Relaxed structures from a DFT study of the solute Si on the (110) surface of Mo (Im-3m); unreconstructed, with the step along [1-11], on the vicinal (5 4 -1) surface with terraces 11.5 Å wide, one Si per 8.1 Å of step

They can include metastable forms, forms that only their symmetry keeps from distorting, and reference structures, such as a clean host or a free molecule. Many lattices were held, and may come from another functional.

A slab (68 Mo and 1 Si atoms), relaxed in PBEsol with the first 33 atoms held:
69
Lattice="8.1268 0 0 0 11.7039 0 0 0 24.6" pbc="T T F"
Mo 0.903 7.524 5.491
Mo 3.612 7.524 5.491
Mo 6.321 7.524 5.491
Mo 1.806 10.032 5.973
Mo 4.515 10.032 5.973
Mo 7.224 10.032 5.973
Mo 0 0.836 6.456
Mo 2.709 0.836 6.456
Mo 5.418 0.836 6.456
Mo 0.903 3.344 6.939
Mo 3.612 3.344 6.939
Mo 6.321 3.344 6.939
Mo 1.806 5.852 7.421
Mo 4.515 5.852 7.421
Mo 7.224 5.852 7.421
Mo 0 8.36 7.904
Mo 2.709 8.36 7.904
Mo 5.418 8.36 7.904
Mo 0.903 10.868 8.387
Mo 3.612 10.868 8.387
Mo 6.321 10.868 8.387
Mo 1.806 1.672 8.869
Mo 4.515 1.672 8.869
Mo 7.224 1.672 8.869
Mo 0 4.18 9.352
Mo 2.709 4.18 9.352
Mo 5.418 4.18 9.352
Mo 0.903 6.688 9.835
Mo 3.612 6.688 9.835
Mo 6.321 6.688 9.835
Mo 1.806 9.196 10.317
Mo 4.515 9.196 10.317
Mo 7.224 9.196 10.317
Mo 0 0.008 10.775
Mo 2.71 0.009 10.787
Mo 5.411 0.005 10.784
Mo 0.887 2.534 11.255
Mo 3.587 2.522 11.266
Mo 6.301 2.525 11.26
Mo 7.186 5.049 11.797
Mo 1.77 5.056 11.793
Mo 4.481 5.052 11.795
Mo 2.666 7.548 12.281
Mo 5.378 7.542 12.274
Mo 8.082 7.543 12.28
Mo 0.902 10.043 12.692
Mo 3.603 10.04 12.73
Mo 6.336 10.053 12.745
Mo 1.779 0.824 13.204
Mo 4.506 0.831 13.205
Mo 7.212 0.847 13.166
Mo 5.39 3.343 13.689
Mo 2.679 3.364 13.698
Mo 8.104 3.358 13.688
Mo 0.9 5.889 14.231
Mo 3.604 5.895 14.229
Mo 6.325 5.87 14.228
Mo 1.798 8.423 14.592
Mo 4.51 8.392 14.563
Mo 7.218 8.394 14.561
Mo 2.674 10.922 15.037
Mo 5.418 10.884 15.039
Si 8.109 10.873 15.098
Mo 6.356 1.594 15.498
Mo 0.943 1.651 15.48
Mo 3.636 1.657 15.504
Mo 1.805 4.111 15.938
Mo 4.54 4.061 15.91
Mo 7.258 4.06 15.916

A slab (68 Mo and 1 Si atoms), relaxed in PBEsol with the first 33 atoms held:
69
Lattice="8.1268 0 0 0 11.7039 0 0 0 24.6" pbc="T T F"
Mo 0.903 7.524 5.491
Mo 3.612 7.524 5.491
Mo 6.321 7.524 5.491
Mo 1.806 10.032 5.973
Mo 4.515 10.032 5.973
Mo 7.224 10.032 5.973
Mo 0 0.836 6.456
Mo 2.709 0.836 6.456
Mo 5.418 0.836 6.456
Mo 0.903 3.344 6.939
Mo 3.612 3.344 6.939
Mo 6.321 3.344 6.939
Mo 1.806 5.852 7.421
Mo 4.515 5.852 7.421
Mo 7.224 5.852 7.421
Mo 0 8.36 7.904
Mo 2.709 8.36 7.904
Mo 5.418 8.36 7.904
Mo 0.903 10.868 8.387
Mo 3.612 10.868 8.387
Mo 6.321 10.868 8.387
Mo 1.806 1.672 8.869
Mo 4.515 1.672 8.869
Mo 7.224 1.672 8.869
Mo 0 4.18 9.352
Mo 2.709 4.18 9.352
Mo 5.418 4.18 9.352
Mo 0.903 6.688 9.835
Mo 3.612 6.688 9.835
Mo 6.321 6.688 9.835
Mo 1.806 9.196 10.317
Mo 4.515 9.196 10.317
Mo 7.224 9.196 10.317
Mo 2.71 0 10.795
Mo 5.421 0.002 10.8
Mo 8.126 0.001 10.803
Mo 0.888 2.518 11.253
Mo 3.598 2.517 11.259
Mo 6.303 2.522 11.261
Mo 1.767 5.048 11.777
Mo 4.469 5.041 11.774
Mo 7.197 5.048 11.782
Mo 2.661 7.527 12.277
Mo 5.374 7.534 12.272
Mo 8.092 7.534 12.258
Mo 0.897 10.041 12.737
Mo 3.605 10.035 12.736
Mo 6.314 10.015 12.737
Mo 1.809 0.836 13.22
Mo 4.519 0.832 13.212
Mo 7.225 0.847 13.22
Mo 2.681 3.353 13.663
Mo 5.387 3.36 13.682
Mo 8.111 3.38 13.669
Mo 3.548 5.871 14.213
Mo 6.257 5.874 14.179
Si 0.826 5.957 14.275
Mo 7.259 8.335 14.583
Mo 1.853 8.415 14.573
Mo 4.535 8.379 14.588
Mo 5.416 10.874 15.047
Mo 8.111 10.889 15.042
Mo 2.699 10.886 15.066
Mo 0.956 1.692 15.532
Mo 3.637 1.675 15.518
Mo 6.361 1.704 15.505
Mo 1.835 4.099 15.878
Mo 4.504 4.088 15.912
Mo 7.263 4.181 15.854

A slab (68 Mo and 1 Si atoms), relaxed in PBEsol with the first 33 atoms held:
69
Lattice="8.1268 0 0 0 11.7039 0 0 0 24.6" pbc="T T F"
Mo 0.903 7.524 5.491
Mo 3.612 7.524 5.491
Mo 6.321 7.524 5.491
Mo 1.806 10.032 5.973
Mo 4.515 10.032 5.973
Mo 7.224 10.032 5.973
Mo 0 0.836 6.456
Mo 2.709 0.836 6.456
Mo 5.418 0.836 6.456
Mo 0.903 3.344 6.939
Mo 3.612 3.344 6.939
Mo 6.321 3.344 6.939
Mo 1.806 5.852 7.421
Mo 4.515 5.852 7.421
Mo 7.224 5.852 7.421
Mo 0 8.36 7.904
Mo 2.709 8.36 7.904
Mo 5.418 8.36 7.904
Mo 0.903 10.868 8.387
Mo 3.612 10.868 8.387
Mo 6.321 10.868 8.387
Mo 1.806 1.672 8.869
Mo 4.515 1.672 8.869
Mo 7.224 1.672 8.869
Mo 0 4.18 9.352
Mo 2.709 4.18 9.352
Mo 5.418 4.18 9.352
Mo 0.903 6.688 9.835
Mo 3.612 6.688 9.835
Mo 6.321 6.688 9.835
Mo 1.806 9.196 10.317
Mo 4.515 9.196 10.317
Mo 7.224 9.196 10.317
Mo 0 0.001 10.796
Mo 2.71 0.003 10.798
Mo 5.413 0.009 10.798
Mo 0.882 2.518 11.25
Mo 3.591 2.525 11.26
Mo 6.305 2.529 11.272
Mo 1.767 5.053 11.776
Mo 4.481 5.054 11.789
Mo 7.186 5.051 11.781
Mo 2.674 7.538 12.278
Mo 5.369 7.537 12.283
Mo 8.089 7.545 12.271
Mo 0.888 10.032 12.733
Mo 3.603 10.041 12.737
Mo 6.311 10.036 12.739
Mo 1.798 0.829 13.211
Mo 4.515 0.842 13.216
Mo 7.219 0.835 13.212
Mo 2.707 3.329 13.609
Mo 0.002 3.365 13.693
Mo 5.397 3.361 13.691
Mo 0.872 5.882 14.206
Mo 6.314 5.877 14.219
Mo 3.569 5.838 14.256
Mo 1.813 8.383 14.576
Mo 4.527 8.382 14.578
Mo 7.232 8.373 14.587
Mo 2.704 10.902 15.04
Mo 5.404 10.915 15.068
Mo 8.111 10.887 15.06
Mo 0.888 1.659 15.491
Mo 3.598 1.734 15.524
Mo 6.34 1.683 15.502
Si 1.839 4.109 15.895
Mo 4.509 4.098 15.885
Mo 7.3 4.1 15.879

A slab (69 Mo and 1 Si atoms), relaxed in PBEsol with the first 33 atoms held:
70
Lattice="8.1268 0 0 0 11.7039 0 0 0 24.6" pbc="T T F"
Mo 0.903 7.524 5.491
Mo 3.612 7.524 5.491
Mo 6.321 7.524 5.491
Mo 1.806 10.032 5.973
Mo 4.515 10.032 5.973
Mo 7.224 10.032 5.973
Mo 0 0.836 6.456
Mo 2.709 0.836 6.456
Mo 5.418 0.836 6.456
Mo 0.903 3.344 6.939
Mo 3.612 3.344 6.939
Mo 6.321 3.344 6.939
Mo 1.806 5.852 7.421
Mo 4.515 5.852 7.421
Mo 7.224 5.852 7.421
Mo 0 8.36 7.904
Mo 2.709 8.36 7.904
Mo 5.418 8.36 7.904
Mo 0.903 10.868 8.387
Mo 3.612 10.868 8.387
Mo 6.321 10.868 8.387
Mo 1.806 1.672 8.869
Mo 4.515 1.672 8.869
Mo 7.224 1.672 8.869
Mo 0 4.18 9.352
Mo 2.709 4.18 9.352
Mo 5.418 4.18 9.352
Mo 0.903 6.688 9.835
Mo 3.612 6.688 9.835
Mo 6.321 6.688 9.835
Mo 1.806 9.196 10.317
Mo 4.515 9.196 10.317
Mo 7.224 9.196 10.317
Mo 2.706 0.003 10.802
Mo 5.412 0.001 10.803
Mo 8.122 0.001 10.804
Mo 0.886 2.524 11.269
Mo 3.591 2.523 11.267
Mo 6.304 2.523 11.271
Mo 1.77 5.044 11.781
Mo 4.494 5.035 11.753
Mo 7.199 5.051 11.793
Mo 2.67 7.554 12.261
Mo 5.385 7.553 12.267
Mo 8.097 7.562 12.276
Mo 0.88 10.055 12.726
Mo 3.592 10.031 12.756
Mo 6.294 10.027 12.752
Mo 1.804 0.834 13.225
Mo 4.511 0.843 13.222
Mo 7.218 0.837 13.221
Mo 2.681 3.348 13.689
Mo 8.1 3.344 13.701
Mo 5.402 3.353 13.689
Mo 3.668 5.839 14.089
Mo 6.355 5.881 14.202
Mo 0.905 5.891 14.252
Mo 7.216 8.368 14.587
Mo 4.507 8.341 14.658
Mo 1.82 8.38 14.65
Mo 2.715 10.888 15.064
Mo 5.397 10.894 15.055
Mo 8.123 10.899 15.052
Mo 0.905 1.654 15.526
Mo 3.629 1.724 15.529
Mo 6.316 1.698 15.533
Mo 1.802 4.15 15.943
Mo 7.206 4.114 15.93
Mo 4.507 4.215 15.942
Si 2.645 6.565 16.243

A slab (69 Mo and 1 Si atoms), relaxed in PBEsol with the first 33 atoms held:
70
Lattice="8.1268 0 0 0 11.7039 0 0 0 24.6" pbc="T T F"
Mo 0.903 7.524 5.491
Mo 3.612 7.524 5.491
Mo 6.321 7.524 5.491
Mo 1.806 10.032 5.973
Mo 4.515 10.032 5.973
Mo 7.224 10.032 5.973
Mo 0 0.836 6.456
Mo 2.709 0.836 6.456
Mo 5.418 0.836 6.456
Mo 0.903 3.344 6.939
Mo 3.612 3.344 6.939
Mo 6.321 3.344 6.939
Mo 1.806 5.852 7.421
Mo 4.515 5.852 7.421
Mo 7.224 5.852 7.421
Mo 0 8.36 7.904
Mo 2.709 8.36 7.904
Mo 5.418 8.36 7.904
Mo 0.903 10.868 8.387
Mo 3.612 10.868 8.387
Mo 6.321 10.868 8.387
Mo 1.806 1.672 8.869
Mo 4.515 1.672 8.869
Mo 7.224 1.672 8.869
Mo 0 4.18 9.352
Mo 2.709 4.18 9.352
Mo 5.418 4.18 9.352
Mo 0.903 6.688 9.835
Mo 3.612 6.688 9.835
Mo 6.321 6.688 9.835
Mo 1.806 9.196 10.317
Mo 4.515 9.196 10.317
Mo 7.224 9.196 10.317
Mo 0.002 0.004 10.797
Mo 2.71 0.003 10.8
Mo 5.415 0 10.793
Mo 0.888 2.527 11.26
Mo 3.593 2.526 11.26
Mo 6.304 2.52 11.263
Mo 1.775 5.05 11.785
Mo 4.489 5.049 11.788
Mo 7.19 5.052 11.785
Mo 2.691 7.536 12.25
Mo 8.098 7.548 12.277
Mo 5.4 7.554 12.283
Mo 0.899 10.043 12.729
Mo 3.605 10.035 12.739
Mo 6.309 10.045 12.736
Mo 1.802 0.85 13.219
Mo 4.501 0.827 13.221
Mo 7.207 0.859 13.195
Mo 2.684 3.358 13.687
Mo 5.387 3.356 13.692
Mo 8.097 3.36 13.692
Mo 0.912 5.865 14.197
Mo 3.63 5.88 14.207
Mo 6.341 5.883 14.227
Mo 1.864 8.33 14.575
Mo 4.562 8.389 14.584
Mo 7.279 8.389 14.659
Mo 2.674 10.874 15.145
Mo 5.381 10.89 15.065
Mo 8.074 10.952 15.067
Mo 0.947 1.698 15.522
Mo 3.622 1.672 15.523
Mo 6.337 1.679 15.503
Mo 1.815 4.126 15.909
Mo 4.528 4.115 15.916
Mo 7.217 4.113 15.924
Si 0.934 9.346 16.583
